Relaxed structures from a DFT study of an O vacancy holding one H in amorphous InGaZnO4

They can include metastable forms and reference structures, such as a clean host or a free molecule. Learned potentials proposed many of the starting structures, and made any amorphous part.

A periodic cell (24 Ga, 1 H, 24 In, 95 O and 24 Zn atoms, charge -1), relaxed in r2SCAN:
168
Lattice="12.9211 0 0 0 12.9211 0 0 0 12.9211" pbc="T T T"
O 11.44 3.441 0.029
O 10.743 6.896 0.04
Ga 8.896 6.913 0.138
O 8.412 3.857 0.161
Zn 11.939 5.303 0.179
O 9.109 11.514 0.234
In 3.744 4.71 0.442
O 2.916 6.793 0.593
Ga 10.014 0.125 0.655
O 5.969 8.002 0.691
O 6.616 1.733 1.019
O 5.829 4.96 1.018
Ga 4.143 8.326 0.966
O 11.52 9.797 1.097
In 7.655 9.968 1.131
O 1.23 11.594 1.106
O 9.667 1.805 1.339
O 3.463 2.392 1.339
O 0.568 2.602 1.515
Ga 8.025 2.706 1.567
In 12.156 7.907 1.584
O 12.919 5.964 1.658
Ga 12.545 11.181 1.693
O 8.161 6.522 1.824
O 11.43 12.706 1.763
O 3.677 9.918 1.877
In 4.666 11.86 1.908
Ga 6.253 6.546 1.971
In 11.529 2.722 2.082
Zn 5.064 1.524 2.191
Ga 2.074 3.159 2.336
Zn 1.743 6.483 2.344
O 2.942 4.827 2.433
O 6.333 10.635 2.539
O 4.49 7.394 2.693
O 0.99 8.487 2.783
O 10.792 4.444 2.916
O 8.837 9.956 2.918
Zn 9.403 5.724 3.103
O 10.762 7.345 3.228
O 8.181 3.137 3.31
O 12.411 10.911 3.551
H 3.596 12.423 3.648
O 4.963 2.712 3.702
Zn 12.228 5.439 3.728
In 3.695 9.157 3.823
Zn 3.982 5.904 3.936
O 6.189 5.854 3.857
Ga 9.733 8.69 3.912
O 9.189 0.336 4.004
O 11.58 1.842 4.005
Ga 7.139 9.856 4.036
In 11.293 12.668 3.962
O 1.934 2.637 4.079
O 1.087 5.972 4.195
Ga 0.616 9.622 4.196
In 6.57 3.835 4.333
Zn 9.617 2.287 4.353
O 7.938 8.199 4.457
Ga 3.558 2.955 4.905
O 5.402 9.648 4.931
O 2.216 10.299 4.9
O 8.679 5.409 5.004
In 2.791 12.734 5.137
Ga 7.893 12.76 5.144
O 0.796 0.25 5.242
Ga 7.346 6.667 5.152
O 3.27 7.542 5.206
O 6.135 0.212 5.328
In 0.246 2.446 5.394
O 12.01 4.38 5.526
O 3.947 4.676 5.456
O 10.454 9.367 5.456
O 7.748 10.886 5.505
Ga 1.477 7.068 5.551
O 0.33 8.531 5.738
O 11.205 12.321 5.992
O 3.64 1.564 6.095
O 9.55 2.744 6.219
O 6.491 3.395 6.306
In 5.629 11.185 6.401
In 10.099 4.745 6.512
In 9.73 11.006 6.533
Zn 4.633 7.88 6.581
O 1.637 3.517 6.82
O 6.448 6.862 6.758
Ga 12.818 12.664 6.808
Zn 2.124 10.311 6.94
O 3.56 11.722 6.864
O 8.628 12.821 6.909
In 5.719 1.577 6.954
In 11.591 8.427 7.031
Zn 0.111 4.776 7.154
O 1.295 6.29 7.237
O 10.329 6.797 7.152
O 12.788 1.514 7.302
In 3.204 4.978 7.381
Ga 9.129 1.562 7.508
Zn 6.665 4.93 7.456
O 0.494 11.147 7.607
O 5.408 9.436 7.671
O 3.729 6.909 8.038
O 5.917 12.517 8.016
Zn 2.301 2.198 8.084
O 10.722 10.081 8.108
O 11.494 4.327 8.258
O 8.459 5.057 8.255
Zn 6.747 8.208 8.296
O 7.573 1.937 8.494
O 2.629 9.311 8.516
O 4.392 1.825 8.58
O 5.22 4.785 8.679
Ga 9.306 6.673 8.71
Zn 1.718 7.622 8.692
Zn 12.003 2.385 8.761
In 3.885 12.686 8.785
O 10.3 1.437 8.894
O 12.742 8.293 8.992
O 1.983 0.575 9.104
O 8.438 8.279 9.051
Zn 7.302 0.101 9.236
O 2.763 3.956 9.236
Ga 4.304 9.492 9.224
In 12.584 10.399 9.431
Zn 8.164 3.522 9.58
Zn 9.479 9.826 9.595
In 4.459 6.364 9.93
O 8.982 11.793 9.89
O 12.036 12.462 9.93
O 4.315 11.107 10.029
In 4.726 3.272 10.073
Ga 11.294 4.671 10.11
O 10.413 6.382 10.092
O 5.486 8.193 10.063
Ga 10.341 0.158 10.181
O 12.723 3.199 10.365
Ga 0.868 12.885 10.432
O 2.332 6.675 10.464
O 9.807 3.67 10.598
In 1.418 4.644 10.598
O 1.209 11.082 10.743
O 10.981 9.613 10.846
O 6.777 3.359 10.985
In 11.827 7.648 10.989
O 6.68 0.051 11.085
O 12.59 5.644 11.191
O 4.442 1.846 11.513
O 4.798 5.059 11.508
Zn 5.254 11.626 11.613
Zn 7.976 11.638 11.586
Zn 6.668 8.293 11.741
O 7.589 6.383 11.823
O 1.067 0.964 11.932
O 10.053 0.969 11.851
Zn 6.303 1.671 12.054
Ga 2.059 7.583 12.067
O 6.618 10.327 12.149
Ga 9.819 2.883 12.24
O 3.325 8.971 12.195
Ga 6.783 4.771 12.268
Zn 0.319 2.689 12.399
O 2.06 3.864 12.372
O 0.408 8.24 12.382
In 2.176 10.662 12.541
Zn 10.28 9.897 12.617
In 2.951 1.158 12.695
O 8.685 8.736 12.717
O 3.739 12.104 12.717

A periodic cell (24 Ga, 1 H, 24 In, 95 O and 24 Zn atoms, charge -1), relaxed in HSE06:
168
Lattice="12.9211 0 0 0 12.9211 0 0 0 12.9211" pbc="T T T"
O 11.445 3.443 0.033
O 10.73 6.898 0.035
O 8.407 3.825 0.165
Zn 11.942 5.316 0.157
Ga 8.887 6.92 0.153
O 9.127 11.525 0.222
In 3.729 4.724 0.438
Ga 10.031 0.133 0.646
O 2.899 6.795 0.603
O 5.922 7.963 0.684
O 6.622 1.712 1.036
O 5.809 4.95 1.009
Ga 4.119 8.318 0.992
O 11.53 9.787 1.088
In 7.707 10.019 1.135
O 1.223 11.58 1.066
O 3.437 2.356 1.345
O 9.683 1.797 1.357
O 0.559 2.602 1.528
Ga 8.034 2.681 1.574
In 12.126 7.899 1.593
O 12.887 5.965 1.666
Ga 12.556 11.165 1.688
O 11.432 12.682 1.749
O 8.143 6.502 1.822
O 3.688 9.904 1.917
In 4.667 11.832 1.905
Ga 6.237 6.532 1.965
In 11.531 2.739 2.084
Zn 5.053 1.515 2.199
Ga 2.073 3.142 2.338
Zn 1.718 6.476 2.335
O 2.93 4.813 2.42
O 6.36 10.641 2.511
O 4.482 7.384 2.715
O 0.946 8.485 2.775
O 10.784 4.428 2.942
O 8.849 9.976 2.936
Zn 9.399 5.721 3.108
O 10.732 7.352 3.216
O 8.168 3.131 3.313
O 12.43 10.929 3.542
O 4.946 2.712 3.711
Zn 12.231 5.434 3.735
H 3.644 12.439 3.7
O 6.188 5.826 3.853
Zn 3.967 5.889 3.937
Ga 9.71 8.684 3.918
In 3.712 9.157 3.852
In 11.269 12.668 3.923
O 9.187 0.347 4.009
O 11.592 1.828 3.992
Ga 7.143 9.881 4.028
O 1.927 2.655 4.092
O 1.09 5.986 4.198
Ga 0.616 9.624 4.187
In 6.558 3.815 4.327
Zn 9.63 2.299 4.356
O 7.906 8.203 4.429
Ga 3.55 2.962 4.918
O 5.411 9.715 4.907
O 2.215 10.28 4.897
O 8.691 5.436 5.016
Ga 7.336 6.666 5.133
O 3.27 7.553 5.222
In 2.821 12.76 5.16
Ga 7.908 12.769 5.161
O 0.845 0.269 5.269
O 6.159 0.23 5.358
In 0.242 2.436 5.397
O 12.008 4.368 5.525
O 3.918 4.68 5.474
O 10.425 9.338 5.469
O 7.761 10.899 5.504
Ga 1.475 7.082 5.552
O 0.314 8.531 5.73
O 11.235 12.268 5.931
O 3.655 1.587 6.122
O 9.54 2.758 6.224
O 6.472 3.401 6.298
In 5.639 11.196 6.402
In 10.102 4.748 6.509
In 9.747 11.004 6.509
Zn 4.62 7.848 6.611
O 6.446 6.86 6.742
O 1.626 3.502 6.844
Ga 12.815 12.662 6.782
Zn 2.116 10.327 6.936
O 3.573 11.725 6.864
O 8.675 12.824 6.903
In 5.727 1.587 6.969
In 11.588 8.429 7.028
Zn 0.108 4.776 7.143
O 1.293 6.292 7.229
O 10.36 6.786 7.16
O 12.711 1.507 7.268
In 3.178 4.975 7.389
Ga 9.141 1.568 7.512
Zn 6.658 4.934 7.454
O 0.492 11.166 7.616
O 5.418 9.429 7.651
O 5.924 12.516 8.013
Zn 2.346 2.201 8.097
O 3.721 6.879 8.054
O 10.727 10.091 8.089
O 11.491 4.331 8.254
O 8.457 5.066 8.254
Zn 6.754 8.2 8.286
O 7.583 1.939 8.488
O 2.65 9.292 8.481
O 4.418 1.812 8.609
O 5.229 4.784 8.699
Ga 9.318 6.671 8.701
Zn 1.713 7.623 8.698
Zn 11.998 2.394 8.751
In 3.891 12.679 8.771
O 10.293 1.443 8.909
O 8.452 8.28 9.02
O 12.74 8.313 8.983
O 1.993 0.567 9.085
Zn 7.297 0.114 9.243
O 2.773 3.963 9.246
Ga 4.315 9.486 9.197
In 12.575 10.41 9.422
Zn 8.166 3.534 9.588
Zn 9.488 9.831 9.574
In 4.455 6.356 9.935
O 8.987 11.801 9.9
O 4.323 11.099 10
O 12.036 12.464 9.955
In 4.732 3.28 10.084
Ga 11.299 4.673 10.101
O 10.424 6.386 10.081
O 5.474 8.184 10.053
Ga 10.344 0.164 10.187
O 12.736 3.207 10.353
Ga 0.877 12.89 10.417
O 2.331 6.674 10.472
O 9.815 3.681 10.603
In 1.421 4.642 10.602
O 1.209 11.086 10.718
O 10.982 9.604 10.83
O 6.774 3.369 10.992
In 11.83 7.646 10.971
O 6.669 0.055 11.089
O 12.592 5.644 11.171
O 4.434 1.892 11.546
O 4.784 5.064 11.51
Zn 5.262 11.598 11.592
Zn 7.974 11.655 11.588
O 7.586 6.382 11.842
Zn 6.641 8.294 11.77
O 1.111 0.975 11.907
O 10.053 0.981 11.854
Zn 6.294 1.676 12.068
Ga 2.049 7.579 12.073
Ga 9.829 2.895 12.239
O 3.296 8.972 12.227
O 6.636 10.326 12.158
Ga 6.78 4.771 12.278
Zn 0.339 2.686 12.411
O 2.036 3.911 12.39
O 0.392 8.217 12.361
In 2.167 10.669 12.505
Zn 10.296 9.882 12.606
In 2.976 1.12 12.704
O 3.744 12.079 12.693
O 8.686 8.742 12.755

A periodic cell (24 Ga, 24 In, 96 O and 24 Zn atoms), relaxed in r2SCAN:
168
Lattice="12.9211 0 0 0 12.9211 0 0 0 12.9211" pbc="T T T"
O 10.692 6.901 0.04
O 11.344 3.433 0.055
Ga 8.848 6.918 0.127
O 8.231 3.663 0.206
Zn 11.867 5.299 0.196
O 9.112 11.488 0.199
In 3.694 4.697 0.472
Ga 10.032 0.085 0.627
O 2.851 6.765 0.567
O 5.933 8.006 0.711
Ga 4.089 8.219 0.946
O 5.772 4.957 1.04
O 11.486 9.801 1.089
In 7.631 10.017 1.077
O 1.287 11.527 1.111
O 6.42 1.516 1.169
O 9.6 1.73 1.342
O 3.444 2.427 1.372
O 0.516 2.611 1.505
Ga 7.897 2.495 1.624
In 12.106 7.905 1.589
Ga 12.565 11.166 1.644
O 12.847 5.947 1.687
O 11.471 12.707 1.71
O 8.131 6.509 1.815
O 3.564 9.75 1.888
In 4.479 11.582 1.893
Ga 6.233 6.529 1.987
In 11.467 2.717 2.083
Ga 2.011 3.165 2.349
O 2.854 4.846 2.431
Zn 1.674 6.49 2.379
O 6.34 10.863 2.445
Zn 4.929 1.667 2.46
O 4.434 7.333 2.696
O 0.955 8.467 2.784
O 8.754 9.967 2.878
O 10.725 4.413 2.981
Zn 9.382 5.748 3.096
O 3.932 0.092 3.192
O 10.688 7.365 3.213
O 8.136 3.002 3.335
O 12.426 10.92 3.504
O 4.956 3.041 3.754
Zn 12.191 5.408 3.754
Zn 3.997 5.831 3.918
O 6.172 5.902 3.875
Ga 9.668 8.71 3.9
In 3.683 9.07 3.859
In 11.327 12.669 3.922
O 9.233 0.316 3.99
O 11.6 1.841 3.998
Ga 7.112 9.954 3.98
O 1.928 2.696 4.103
O 1.025 5.995 4.231
Ga 0.649 9.664 4.161
Zn 9.648 2.274 4.359
In 6.702 3.921 4.421
O 7.88 8.263 4.458
O 5.392 9.796 4.809
O 2.268 10.431 4.775
Ga 3.54 3.069 4.958
O 8.592 5.41 5.008
In 2.882 12.806 4.973
Ga 7.928 12.806 5.142
O 0.872 0.265 5.192
Ga 7.3 6.736 5.168
O 6.185 0.29 5.34
O 3.241 7.594 5.288
In 0.251 2.458 5.395
O 10.441 9.383 5.419
O 3.844 4.791 5.535
O 7.749 10.93 5.474
O 11.97 4.37 5.551
Ga 1.451 7.084 5.577
O 0.386 8.623 5.748
O 11.265 12.311 5.949
O 3.687 1.584 6.007
O 9.488 2.76 6.211
O 6.432 3.474 6.371
In 5.655 11.23 6.38
In 10.057 4.748 6.524
In 9.758 11.037 6.5
Zn 4.57 7.856 6.685
O 1.608 3.529 6.846
O 6.41 6.909 6.784
O 3.582 11.782 6.756
Ga 12.88 12.663 6.75
In 5.708 1.622 6.949
Zn 2.154 10.369 6.872
O 8.665 12.835 6.905
In 11.594 8.438 6.99
O 10.32 6.807 7.135
Zn 0.067 4.794 7.168
O 12.798 1.503 7.285
O 1.241 6.315 7.258
Ga 9.113 1.582 7.521
In 3.139 5.002 7.462
Zn 6.614 4.996 7.519
O 0.534 11.168 7.595
O 5.384 9.475 7.658
O 5.898 12.529 8.032
Zn 2.225 2.22 8.127
O 3.662 6.928 8.128
O 10.733 10.087 8.073
O 11.458 4.31 8.281
O 8.435 5.075 8.265
Zn 6.734 8.266 8.306
O 4.339 1.854 8.541
O 7.552 1.951 8.497
O 2.636 9.359 8.467
Zn 12 2.377 8.741
O 5.167 4.821 8.736
Ga 9.295 6.69 8.699
Zn 1.711 7.666 8.701
In 3.85 12.708 8.724
O 10.283 1.467 8.907
O 8.43 8.297 9.042
O 12.734 8.301 8.983
O 1.962 0.588 9.125
Ga 4.286 9.546 9.233
Zn 7.273 0.138 9.256
O 2.706 3.935 9.278
In 12.578 10.403 9.393
Zn 8.109 3.531 9.603
Zn 9.481 9.843 9.559
O 8.963 11.801 9.863
O 12.015 12.45 9.915
In 4.428 6.39 10.003
In 4.679 3.256 10.081
Ga 11.234 4.642 10.134
O 10.392 6.375 10.084
O 5.46 8.231 10.071
O 4.23 11.164 10.067
Ga 10.325 0.16 10.165
O 12.671 3.161 10.393
Ga 0.834 12.886 10.426
O 2.276 6.658 10.486
In 1.37 4.623 10.646
O 9.724 3.693 10.66
O 1.204 11.087 10.725
O 10.968 9.608 10.818
O 6.699 3.326 11.003
In 11.804 7.637 10.965
O 6.707 0.098 11.124
O 12.54 5.611 11.222
O 4.407 1.742 11.459
O 4.739 5.033 11.541
Zn 7.972 11.63 11.554
Zn 5.251 11.727 11.585
O 10.048 0.953 11.842
O 7.54 6.339 11.842
Zn 6.635 8.31 11.751
O 1.01 0.906 11.972
Zn 6.229 1.671 12.146
Ga 1.993 7.593 12.062
O 6.565 10.366 12.139
O 3.293 8.958 12.178
Ga 9.722 2.842 12.276
Ga 6.721 4.736 12.299
Zn 0.208 2.64 12.389
O 2.074 3.723 12.352
O 0.343 8.226 12.389
In 2.21 10.695 12.478
Zn 10.267 9.86 12.586
In 2.876 1.294 12.686
O 8.623 8.734 12.675
O 3.835 12.178 12.896

A periodic cell (24 Ga, 1 H, 24 In, 95 O and 24 Zn atoms, charge +1), relaxed in r2SCAN:
168
Lattice="12.9211 0 0 0 12.9211 0 0 0 12.9211" pbc="T T T"
O 11.308 3.369 0.018
O 10.697 6.822 0.008
O 3.637 12.363 0.081
O 8.332 3.682 0.153
Zn 11.883 5.222 0.163
Ga 8.867 6.846 0.179
O 9.072 11.459 0.25
In 3.687 5.031 0.283
O 2.76 6.898 0.511
O 5.791 7.662 0.499
Ga 10.049 0.033 0.618
Ga 4.088 8.29 0.789
O 6.451 1.746 0.948
O 5.755 4.746 1.041
O 1.28 11.281 0.97
O 11.421 9.707 1.066
In 7.631 9.986 1.316
O 9.64 1.64 1.402
O 0.496 2.567 1.358
In 12.118 7.806 1.493
O 3.355 2.058 1.557
Ga 8.012 2.501 1.565
O 0.004 5.839 1.619
Ga 12.527 11.038 1.585
O 3.692 9.823 1.671
O 11.519 12.625 1.651
O 8.085 6.425 1.834
Zn 5.222 2.888 1.876
Ga 6.189 6.472 1.979
In 11.464 2.699 2.074
H 3.403 1.284 2.161
Ga 1.891 3.269 2.239
O 2.906 4.776 2.199
In 2.932 11.716 2.218
Zn 1.728 6.523 2.348
O 4.469 7.264 2.602
O 0.904 8.397 2.617
O 6.184 9.938 2.794
O 10.771 4.427 2.913
O 8.876 10.007 3.027
Zn 9.397 5.724 3.114
O 10.755 7.293 3.175
O 8.142 2.945 3.305
O 12.545 10.894 3.448
O 5.015 3.026 3.712
Zn 12.26 5.412 3.691
In 4.177 9.173 3.662
O 6.224 5.905 3.914
Ga 9.871 8.71 3.901
In 11.372 12.588 3.9
O 9.225 0.193 4.044
O 11.599 1.774 3.957
O 1.891 2.771 3.989
Ga 0.817 9.59 4.018
Zn 4.114 6.041 4.102
O 2.477 10.429 4.112
O 1.123 5.976 4.173
Zn 9.623 2.135 4.345
Ga 7.247 9.692 4.259
In 6.766 3.896 4.463
O 8.184 8.133 4.619
Ga 3.521 3.089 4.846
In 2.901 12.737 4.861
O 8.614 5.286 5.004
O 0.873 0.243 5.144
O 3.344 7.647 5.142
Ga 7.392 6.671 5.232
Ga 7.919 12.673 5.202
O 5.52 9.404 5.277
O 6.155 0.102 5.391
In 0.283 2.417 5.353
O 10.644 9.427 5.392
O 12.039 4.324 5.48
O 3.901 4.766 5.503
Ga 1.581 7.123 5.484
O 0.514 8.645 5.64
O 7.797 10.822 5.642
O 3.669 1.567 5.862
O 11.275 12.355 5.959
O 9.553 2.699 6.181
O 6.468 3.38 6.389
In 10.141 4.69 6.472
In 9.826 11.007 6.506
In 5.602 11.175 6.544
O 3.558 11.672 6.548
Zn 4.654 8.043 6.608
Ga -0.001 12.632 6.712
O 1.687 3.521 6.767
O 6.474 6.892 6.817
In 5.625 1.541 6.875
In 11.729 8.416 6.93
O 10.416 6.775 7.05
O 8.649 12.783 6.972
Zn 0.158 4.798 7.073
O 1.297 6.348 7.172
O 0.084 1.46 7.32
In 3.173 5.041 7.42
Ga 9.113 1.56 7.5
Zn 6.647 4.962 7.482
Zn 2.337 10.722 7.585
O 0.508 11.172 7.661
Zn 2.283 2.105 7.965
O 3.696 7.033 8.02
O 5.41 9.602 7.972
O 10.743 10.024 8.073
O 11.567 4.26 8.218
O 8.498 5.038 8.179
O 5.794 12.576 8.156
Zn 6.717 8.25 8.344
O 7.587 1.898 8.526
O 4.35 2.001 8.452
Ga 9.347 6.672 8.585
Zn 1.768 7.687 8.648
Zn 12.033 2.33 8.674
O 5.178 4.92 8.679
O 10.324 1.428 8.855
O 12.772 8.285 8.936
O 2.694 9.394 8.884
O 8.456 8.238 8.994
Zn 7.38 0.03 9.187
O 2.142 0.552 9.185
O 2.721 3.971 9.24
In 12.473 10.364 9.423
In 4.205 0.153 9.484
Zn 8.143 3.521 9.508
Zn 9.447 9.795 9.522
Ga 4.376 9.622 9.572
In 4.431 6.489 9.922
O 8.943 11.759 9.905
O 11.982 12.445 9.888
In 4.692 3.383 10.011
Ga 11.277 4.611 10.049
O 10.437 6.323 9.979
Ga 10.301 0.149 10.142
O 5.564 8.23 10.195
Ga 0.82 12.876 10.308
O 12.697 3.071 10.375
O 9.765 3.654 10.549
O 2.296 6.578 10.467
O 4.194 11.221 10.489
In 1.391 4.512 10.659
O 1.108 11.081 10.661
O 10.893 9.541 10.82
O 6.713 3.328 10.934
In 11.78 7.577 10.906
O 6.624 12.898 11.08
O 4.423 1.608 11.182
O 12.565 5.527 11.189
O 4.85 5.126 11.469
Zn 7.923 11.562 11.606
O 10.019 0.935 11.829
O 7.652 6.259 11.83
Zn 6.733 8.248 11.815
O 0.986 0.838 11.909
Zn 6.329 1.645 11.942
Ga 1.941 7.658 11.931
O 3.306 8.945 11.959
Zn 5.251 11.716 12.123
Ga 9.728 2.83 12.158
In 2.395 10.794 12.184
Zn 12.902 2.418 12.281
O 2.382 3.597 12.297
Ga 6.793 4.701 12.253
O 0.28 8.192 12.3
O 6.568 10.365 12.41
In 2.854 1.427 12.494
Zn 10.176 9.801 12.587
O 8.556 8.675 12.819

A periodic cell (24 Ga, 1 H, 24 In, 95 O and 24 Zn atoms, charge +1), relaxed in HSE06:
168
Lattice="12.9211 0 0 0 12.9211 0 0 0 12.9211" pbc="T T T"
O 11.314 3.369 0.02
O 10.679 6.826 0.008
O 8.33 3.661 0.145
Zn 11.872 5.235 0.147
O 3.619 12.35 0.068
Ga 8.851 6.853 0.186
In 3.675 5.029 0.272
O 9.076 11.464 0.253
O 2.761 6.893 0.516
O 5.759 7.645 0.499
Ga 10.051 0.036 0.618
Ga 4.073 8.291 0.809
O 6.458 1.75 0.957
O 5.737 4.741 1.029
O 1.274 11.268 0.985
O 11.431 9.697 1.052
In 7.64 10.007 1.324
O 9.651 1.639 1.41
O 0.489 2.564 1.363
O 3.35 2.032 1.55
In 12.095 7.799 1.499
Ga 8.022 2.496 1.567
O 12.896 5.843 1.622
Ga 12.52 11.024 1.595
O 11.512 12.607 1.649
O 3.703 9.817 1.705
O 8.069 6.407 1.83
Zn 5.215 2.877 1.881
Ga 6.177 6.463 1.974
H 3.394 1.256 2.143
In 11.468 2.709 2.074
Ga 1.894 3.245 2.235
O 2.884 4.756 2.165
In 2.915 11.686 2.236
Zn 1.705 6.509 2.341
O 4.481 7.265 2.623
O 0.868 8.391 2.617
O 6.199 9.959 2.789
O 10.768 4.413 2.927
O 8.88 10.008 3.029
Zn 9.395 5.718 3.114
O 10.732 7.297 3.169
O 8.136 2.947 3.306
O 12.537 10.898 3.452
O 5.009 3.058 3.711
Zn 12.258 5.411 3.697
In 4.178 9.173 3.678
O 11.61 1.77 3.945
O 6.233 5.888 3.92
Ga 9.855 8.706 3.906
In 11.355 12.595 3.876
O 9.227 0.204 4.047
O 1.891 2.785 3.992
Ga 0.801 9.582 4.015
Zn 4.144 6.056 4.14
O 2.464 10.399 4.107
O 1.122 5.987 4.176
Ga 7.247 9.704 4.256
Zn 9.633 2.146 4.351
In 6.768 3.888 4.466
O 8.163 8.133 4.602
Ga 3.519 3.101 4.847
In 2.916 12.756 4.846
O 8.62 5.288 5.018
O 0.905 0.263 5.156
Ga 7.395 6.668 5.228
O 3.347 7.653 5.158
Ga 7.932 12.671 5.208
O 5.52 9.428 5.268
O 6.174 0.102 5.409
In 0.289 2.414 5.352
O 10.624 9.401 5.405
O 12.038 4.313 5.484
O 3.889 4.767 5.523
Ga 1.582 7.127 5.487
O 0.499 8.636 5.638
O 7.812 10.825 5.635
O 3.692 1.572 5.84
O 11.297 12.321 5.919
O 9.558 2.702 6.193
O 6.467 3.372 6.383
In 10.147 4.687 6.477
In 9.842 11.005 6.49
In 5.601 11.187 6.538
O 3.566 11.67 6.512
Zn 4.657 8.051 6.618
Ga 0 12.642 6.693
O 1.692 3.514 6.776
O 6.477 6.891 6.808
In 5.614 1.544 6.868
In 11.722 8.414 6.932
O 8.682 12.78 6.959
Zn 0.165 4.794 7.065
O 10.436 6.763 7.06
O 1.306 6.346 7.17
O 0.053 1.466 7.301
In 3.167 5.047 7.428
Ga 9.124 1.553 7.505
Zn 6.645 4.958 7.48
Zn 2.33 10.742 7.559
O 0.51 11.207 7.674
Zn 2.29 2.119 7.986
O 3.701 7.021 8.03
O 5.439 9.607 7.957
O 10.752 10.034 8.06
O 11.571 4.265 8.22
O 8.498 5.042 8.185
O 5.786 12.588 8.152
Zn 6.731 8.241 8.342
O 7.611 1.895 8.535
O 4.358 2.006 8.454
Ga 9.358 6.665 8.587
Zn 1.774 7.694 8.649
Zn 12.024 2.338 8.671
O 5.184 4.924 8.69
O 2.719 9.399 8.836
O 10.332 1.409 8.859
O 12.773 8.303 8.929
O 8.472 8.234 8.98
Zn 7.367 0.04 9.2
O 2.15 0.554 9.187
O 2.727 3.987 9.244
In 12.474 10.371 9.415
In 4.207 0.164 9.484
Zn 8.153 3.522 9.52
Ga 4.389 9.633 9.536
Zn 9.46 9.799 9.511
In 4.428 6.486 9.925
O 8.94 11.762 9.917
O 11.984 12.433 9.921
In 4.694 3.391 10.008
Ga 11.288 4.613 10.047
O 10.454 6.325 9.976
Ga 10.304 0.142 10.15
O 5.545 8.232 10.189
Ga 0.828 12.869 10.302
O 12.716 3.079 10.37
O 2.303 6.588 10.478
O 4.209 11.224 10.455
O 9.784 3.651 10.551
O 1.119 11.076 10.648
In 1.399 4.516 10.661
O 10.898 9.533 10.814
O 6.703 3.338 10.939
In 11.787 7.58 10.895
O 6.616 12.905 11.09
O 4.416 1.617 11.175
O 12.574 5.526 11.179
O 4.83 5.122 11.464
Zn 7.917 11.581 11.621
O 10.018 0.936 11.834
O 7.639 6.259 11.845
Zn 6.706 8.264 11.837
O 1.002 0.836 11.896
Zn 6.321 1.655 11.949
Ga 1.941 7.659 11.944
O 3.275 8.966 12.003
Zn 5.238 11.697 12.105
Ga 9.74 2.833 12.16
In 2.366 10.803 12.195
Zn 12.917 2.42 12.278
O 2.378 3.591 12.286
Ga 6.787 4.701 12.26
O 0.271 8.166 12.29
O 6.573 10.369 12.423
In 2.86 1.418 12.484
Zn 10.174 9.788 12.585
O 8.543 8.68 12.843
